Relaxed surfaces of CeZrTh6O16 (R-3m)

Miller indices refer to the conventional cell with roughly a = 3.9 Å, c = 75.8 Å. A slab's termination, or an adsorbate's site, needn't be the most stable one. Unless it was free, the lattice is the bulk crystal's, which may come from another functional.

A (0001) slab (3 Ce, 48 O, 18 Th and 3 Zr atoms), relaxed in r2SCAN with the first 24 atoms held:
72
Lattice="0 6.789 0 -5.8794 3.3945 0 0 0 39.3217" pbc="T T F"
O 0 0 6.638
O -1.96 3.394 6.638
O -3.92 6.789 6.638
Th -1.96 1.132 7.409
Th -3.919 4.526 7.41
Th 0 4.526 7.41
O -3.92 2.263 8.239
O 0 2.263 8.239
O -1.96 5.657 8.238
O -1.96 1.131 9.734
O -3.92 4.526 9.734
O 0 4.526 9.734
Zr -3.92 2.263 10.329
Zr 0 2.263 10.329
Zr -1.96 5.657 10.329
O 0 0 10.925
O -1.96 3.394 10.925
O -3.92 6.789 10.925
O -3.92 2.263 12.452
O 0 2.263 12.452
O -1.96 5.657 12.452
Th 0 0 13.278
Th -1.96 3.394 13.278
Th -3.92 6.789 13.278
O -1.96 1.132 14.099
O -3.92 4.526 14.099
O 0 4.526 14.099
O 0 0 15.738
O -1.96 3.394 15.738
O -3.92 6.789 15.738
Th -1.96 1.132 16.557
Th -3.92 4.526 16.557
Th 0 4.526 16.557
O -3.92 2.263 17.379
O 0 2.263 17.379
O -1.96 5.658 17.379
O -1.96 1.132 19.004
O -3.92 4.526 19.004
O 0 4.526 19.004
Th -3.92 2.263 19.827
Th 0 2.263 19.827
Th -1.96 5.658 19.827
O 0 0 20.647
O -1.96 3.395 20.647
O -3.92 6.789 20.647
O -3.92 2.263 22.235
O 0 2.263 22.235
O -1.96 5.658 22.235
Ce 0 0 22.998
Ce -1.96 3.395 22.998
Ce -3.92 6.789 22.998
O -1.96 1.132 23.761
O -3.92 4.526 23.761
O 0 4.526 23.761
O 0 0 25.354
O -1.96 3.395 25.354
O -3.92 6.789 25.354
Th -1.96 1.132 26.172
Th -3.92 4.526 26.172
Th 0 4.526 26.172
O -3.92 2.263 27.012
O 0 2.263 27.012
O -1.96 5.658 27.012
O -1.96 1.132 28.577
O -3.92 4.526 28.577
O 0 4.526 28.577
Th -3.92 2.263 29.411
Th 0 2.263 29.411
Th -1.96 5.658 29.412
O 0 0 30.193
O -1.96 3.395 30.193
O -3.919 6.789 30.193

A (0001) slab with H2O added as an adsorbate (3 Ce, 2 H, 49 O, 18 Th and 3 Zr atoms), relaxed in r2SCAN with the first 24 atoms held:
75
Lattice="0 6.789 0 -5.8794 3.3945 0 0 0 39.3217" pbc="T T F"
O 0 0 6.638
O -1.96 3.394 6.638
O -3.92 6.789 6.638
Th -1.96 1.132 7.409
Th -3.919 4.526 7.41
Th 0 4.526 7.41
O -3.92 2.263 8.239
O 0 2.263 8.239
O -1.96 5.657 8.238
O -1.96 1.131 9.734
O -3.92 4.526 9.734
O 0 4.526 9.734
Zr -3.92 2.263 10.329
Zr 0 2.263 10.329
Zr -1.96 5.657 10.329
O 0 0 10.925
O -1.96 3.394 10.925
O -3.92 6.789 10.925
O -3.92 2.263 12.452
O 0 2.263 12.452
O -1.96 5.657 12.452
Th 0 0 13.278
Th -1.96 3.394 13.278
Th -3.92 6.789 13.278
O -1.96 1.132 14.099
O -3.92 4.526 14.099
O 0 4.526 14.099
O 0 0 15.738
O -1.96 3.395 15.738
O -3.92 6.789 15.738
Th -1.96 1.132 16.557
Th -3.92 4.526 16.557
Th 0 4.526 16.557
O -3.92 2.264 17.38
O 0 2.263 17.378
O -1.96 5.658 17.38
O -1.96 1.132 19.004
O -3.92 4.528 19.005
O 0 4.526 19.004
Th -3.92 2.265 19.828
Th -0.001 2.263 19.828
Th -1.959 5.658 19.828
O -1.962 3.396 20.646
O -0.001 6.788 20.646
O -3.918 6.791 20.651
O -3.922 2.268 22.239
O -0.002 2.263 22.23
O -1.957 5.655 22.239
Ce 0 0.001 23.001
Ce -1.96 3.396 23.001
Ce -3.921 6.79 22.996
O -1.958 1.134 23.758
O -3.931 4.543 23.765
O -5.871 7.903 23.765
O -1.976 3.403 25.343
O -0.002 6.773 25.343
O -3.904 6.799 25.374
Th -1.948 1.14 26.169
Th -3.939 4.545 26.174
Th -5.874 7.897 26.175
O -0.03 2.247 26.947
O -3.926 2.311 27.025
O -1.924 5.63 27.025
O -3.959 4.641 28.624
O -5.8 7.832 28.622
O -1.989 7.905 28.582
Th -3.925 2.34 29.387
Th -1.899 5.618 29.387
Th -0.094 2.21 29.532
O -2.039 3.427 30.13
O -0.016 6.703 30.131
O -3.623 6.968 30.499
H -4.145 6.647 31.28
O -5.504 5.833 31.742
H -5.818 5.511 32.585

A (0001) slab with H2O added as an adsorbate (3 Ce, 2 H, 49 O, 18 Th and 3 Zr atoms), relaxed in r2SCAN with the first 21 atoms held:
75
Lattice="0 6.789 0 -5.8794 3.3945 0 0 0 39.3217" pbc="T T F"
O -0.001 0.001 6.638
O -1.96 3.395 6.638
O -3.919 6.789 6.638
Th -3.92 2.263 7.419
Th 0 2.263 7.42
Th -1.96 5.658 7.418
O -1.96 1.132 8.249
O -3.92 4.526 8.249
O 0 4.526 8.249
O -3.92 2.263 9.827
O 0 2.263 9.827
O -1.96 5.657 9.827
Th -1.96 1.131 10.651
Th -3.92 4.526 10.651
Th 0 4.526 10.651
O 0 0 11.47
O -1.96 3.394 11.47
O -3.92 6.789 11.47
O -1.96 1.131 13.059
O -3.92 4.526 13.059
O 0 4.526 13.059
Ce 0 0 13.823
Ce -1.96 3.395 13.823
Ce -3.919 6.789 13.823
O -3.92 2.262 14.587
O 0 2.263 14.586
O -1.959 5.658 14.586
O 0 0.001 16.175
O -1.96 3.395 16.174
O -3.919 6.788 16.174
Th 0 2.264 16.994
Th -1.959 5.658 16.995
Th -3.92 9.051 16.993
O -1.96 1.134 17.816
O -3.92 4.524 17.82
O -5.878 7.919 17.816
O -0.002 2.263 19.444
O -1.956 5.659 19.438
O -3.921 9.051 19.447
Th -1.958 1.137 20.266
Th -3.916 4.521 20.261
Th -0.004 4.525 20.267
O -1.962 3.408 21.088
O -3.91 6.774 21.075
O -0.006 6.79 21.092
O -1.976 1.163 22.713
O -3.936 4.509 22.738
O -5.845 7.908 22.708
Th -3.915 6.783 23.51
Th -0.003 6.789 23.541
Th -1.962 3.399 23.574
O -1.899 5.677 24.226
O -0.049 2.276 24.407
O -3.935 9.016 24.501
O -3.827 6.362 25.798
O -2.017 3.628 25.932
O -0.174 6.804 25.95
Zr -1.945 5.679 26.414
Zr -5.649 5.634 26.535
Zr -3.904 2.399 26.643
O -5.573 7.802 27.105
O -2.239 8.014 27.137
O -4.095 4.387 27.284
O -1.936 5.617 28.511
O -0.067 2.22 28.627
O -3.977 2.314 28.797
Th -0.032 4.492 29.428
Th -2.012 7.91 29.426
Th -3.935 4.515 29.614
O -3.936 6.764 30.215
O -1.952 3.401 30.269
O -0.143 6.737 30.338
H -5.193 3.631 31.831
O -4.414 4.105 32.226
H -3.85 3.446 32.641

A (0001) slab (3 Ce, 48 O, 18 Th and 3 Zr atoms), relaxed in r2SCAN with the first 21 atoms held:
72
Lattice="0 6.789 0 -5.8794 3.3945 0 0 0 39.3217" pbc="T T F"
O -0.001 0.001 6.638
O -1.96 3.395 6.638
O -3.919 6.789 6.638
Th -3.92 2.263 7.419
Th 0 2.263 7.42
Th -1.96 5.658 7.418
O -1.96 1.132 8.249
O -3.92 4.526 8.249
O 0 4.526 8.249
O -3.92 2.263 9.827
O 0 2.263 9.827
O -1.96 5.657 9.827
Th -1.96 1.131 10.651
Th -3.92 4.526 10.651
Th 0 4.526 10.651
O 0 0 11.47
O -1.96 3.394 11.47
O -3.92 6.789 11.47
O -1.96 1.131 13.059
O -3.92 4.526 13.059
O 0 4.526 13.059
Ce 0 0 13.823
Ce -1.96 3.395 13.823
Ce -3.919 6.789 13.823
O 0 2.263 14.586
O -1.959 5.658 14.586
O -3.92 9.051 14.587
O 0.001 0.001 16.175
O -1.96 3.395 16.174
O -3.919 6.788 16.175
Th -0.001 2.264 16.994
Th -1.958 5.658 16.995
Th -3.92 9.051 16.993
O -1.96 1.134 17.817
O -3.92 4.524 17.821
O -5.878 7.919 17.816
O -0.001 2.264 19.444
O -1.957 5.659 19.438
O -3.92 9.05 19.447
Th -1.96 1.137 20.267
Th -3.915 4.523 20.26
Th -0.003 4.523 20.268
O -0.005 0.003 21.086
O -1.963 3.408 21.088
O -3.91 6.772 21.083
O -1.974 1.162 22.713
O -3.936 4.507 22.741
O -5.846 7.911 22.706
Th -3.916 6.779 23.527
Th -0.003 6.79 23.525
Th -1.965 3.4 23.573
O -1.9 5.678 24.228
O -0.047 2.293 24.403
O -3.932 8.997 24.5
O -3.827 6.346 25.845
O -2.049 3.633 25.929
O -0.17 6.833 25.906
Zr -1.889 5.682 26.415
Zr -5.668 5.604 26.532
Zr -3.883 2.362 26.64
O -5.623 7.856 27.081
O -2.184 8.017 27.128
O -4.148 4.33 27.315
O -1.948 5.616 28.509
O -0.07 2.261 28.616
O -3.943 9.04 28.787
Th -0.027 4.497 29.433
Th -1.997 7.898 29.441
Th -3.956 4.488 29.58
O -3.935 6.724 30.243
O -1.968 3.408 30.271
O -0.069 6.776 30.26
